Relaxed structures from a DFT study of gaseous PtO; name: platinum monoxide

They can include metastable forms and fragments. An ion may have rearranged or come apart. Learned potentials proposed many of the starting structures.

The neutral form of PtO (1 O and 1 Pt atoms, triplet), relaxed in ωB97X-D3(BJ):
2
pbc="F F F"
Pt 0.44 0.72 0.174
O -0.44 -0.72 -0.174

The cation of PtO (1 O and 1 Pt atoms, charge +1, quartet), relaxed in ωB97X-D3(BJ):
2
pbc="F F F"
Pt 0.443 0.723 0.174
O -0.443 -0.723 -0.174

The anion of PtO (1 O and 1 Pt atoms, charge -1, doublet), relaxed in ωB97X-D3(BJ):
2
pbc="F F F"
Pt 0.474 0.72 0.193
O -0.474 -0.72 -0.193
